Relaxed surfaces of TaZn2Ga (P4/mmm)

Miller indices refer to the conventional cell with roughly a = 3.9 Å, c = 4.0 Å. A slab's termination, or an adsorbate's site, needn't be the most stable one. Unless it was free, the lattice is the bulk crystal's, which may come from another functional.

A (111) slab (7 Ga, 7 Ta and 14 Zn atoms), relaxed in r2SCAN:
28
Lattice="5.4696 0 0 2.7348 4.8198 0 0 0 28.4115" pbc="T T F"
Zn 1.347 0.813 7.197
Zn 4.123 0.813 7.197
Ga 2.735 3.263 7.221
Ta 5.47 3.229 7.62
Ga 5.47 1.644 9.671
Ta 2.735 1.689 9.715
Zn 4.069 4.12 9.677
Zn 6.87 4.12 9.677
Ga 2.735 0.158 11.938
Zn 4.106 2.565 11.945
Zn 6.833 2.565 11.945
Ta 5.47 0.155 11.959
Zn 1.367 1.023 14.206
Zn 4.102 1.023 14.206
Ga 2.735 3.433 14.206
Ta 5.47 3.433 14.206
Ta 2.735 1.891 16.452
Ga 5.47 1.888 16.473
Zn 4.106 4.301 16.466
Zn 6.833 4.301 16.466
Ga 2.735 0.401 18.741
Ta 5.47 0.357 18.697
Zn 4.069 2.745 18.734
Zn 6.87 2.745 18.734
Ta 5.47 3.636 20.792
Zn 1.388 1.232 21.215
Zn 4.081 1.232 21.215
Ga 2.735 3.602 21.19

A (001) slab (4 Ga, 4 Ta and 8 Zn atoms), relaxed in r2SCAN with the first 8 atoms held:
16
Lattice="3.8676 0 0 0 3.8676 0 0 0 28.7908" pbc="T T F"
Ta 0 0 11.419
Ga 1.934 1.934 11.419
Zn 1.934 0 13.403
Zn 0 1.934 13.403
Ta 0 0 15.388
Ga 1.934 1.934 15.388
Zn 1.934 0 17.372
Zn 0 1.934 17.372
Ga 1.934 1.934 7.23
Ta 0 0 7.554
Zn 1.934 0 9.424
Zn 0 1.934 9.424
Ta 0 0 19.292
Ga 1.934 1.934 19.492
Zn 1.934 0 21.421
Zn 0 1.934 21.421

A (110) slab (12 Ga, 12 Ta and 24 Zn atoms), relaxed in r2SCAN:
48
Lattice="5.4696 0 0 0 7.9376 0 0 0 31.3087" pbc="T T F"
Zn 1.299 5.953 7.597
Zn 4.17 5.953 7.597
Ga 2.735 0.004 8.563
Ga 2.735 3.965 8.563
Ta 0 4.06 8.976
Ta 0 7.847 8.976
Zn 1.415 1.984 9.937
Zn 4.055 1.984 9.937
Zn 1.423 5.953 10.26
Zn 4.047 5.953 10.26
Ta 2.735 0.045 11.536
Ta 2.735 3.924 11.536
Ga 0 0.038 11.574
Ga 0 3.93 11.574
Zn 1.37 1.984 12.911
Zn 4.099 1.984 12.911
Zn 1.371 5.953 12.929
Zn 4.098 5.953 12.929
Ta 0 0.007 14.292
Ta 0 3.962 14.292
Ga 2.735 3.975 14.275
Ga 2.735 7.932 14.275
Zn 1.369 1.984 15.658
Zn 4.1 1.984 15.658
Zn 1.365 5.953 15.651
Zn 4.104 5.953 15.651
Ga 0 0.006 17.033
Ga 0 3.963 17.033
Ta 2.735 3.976 17.016
Ta 2.735 7.931 17.016
Zn 1.364 1.984 18.38
Zn 4.106 1.984 18.38
Zn 1.364 5.953 18.398
Zn 4.105 5.953 18.398
Ga 2.735 4.007 19.735
Ga 2.735 7.899 19.735
Ta 0 4.014 19.773
Ta 0 7.893 19.773
Zn 1.312 1.984 21.049
Zn 4.158 1.984 21.049
Zn 1.32 5.953 21.372
Zn 4.149 5.953 21.372
Ta 2.735 0.091 22.333
Ta 2.735 3.878 22.333
Ga 0 3.973 22.745
Ga 0 7.934 22.745
Zn 1.436 1.984 23.711
Zn 4.034 1.984 23.711

A (112) slab (7 Ga, 7 Ta and 14 Zn atoms), relaxed in r2SCAN with the first 12 atoms held:
28
Lattice="5.4696 0 0 0 6.7578 0 0 0 25.3398" pbc="T T F"
Ta 0 2.331 10.662
Ga 2.735 2.331 10.662
Zn 1.367 4.603 11.465
Zn 4.102 4.603 11.465
Ga 0 0.117 12.268
Ta 2.735 0.117 12.268
Zn 1.367 2.39 13.071
Zn 4.102 2.39 13.071
Ta 0 4.662 13.874
Ga 2.735 4.662 13.874
Zn 1.367 0.176 14.678
Zn 4.102 0.176 14.678
Ga 2.735 0.057 7.378
Ta 0 6.704 7.701
Zn 1.415 2.266 8.069
Zn 4.054 2.266 8.069
Ga 0 4.383 8.849
Ta 2.735 4.555 9.081
Zn 1.385 0.061 9.892
Zn 4.085 0.061 9.892
Ga 0 2.488 15.449
Ta 2.735 2.468 15.456
Zn 1.358 4.716 16.508
Zn 4.111 4.716 16.508
Ta 0 0.256 16.938
Ga 2.735 0.112 17.295
Zn 1.324 2.372 17.831
Zn 4.146 2.372 17.831
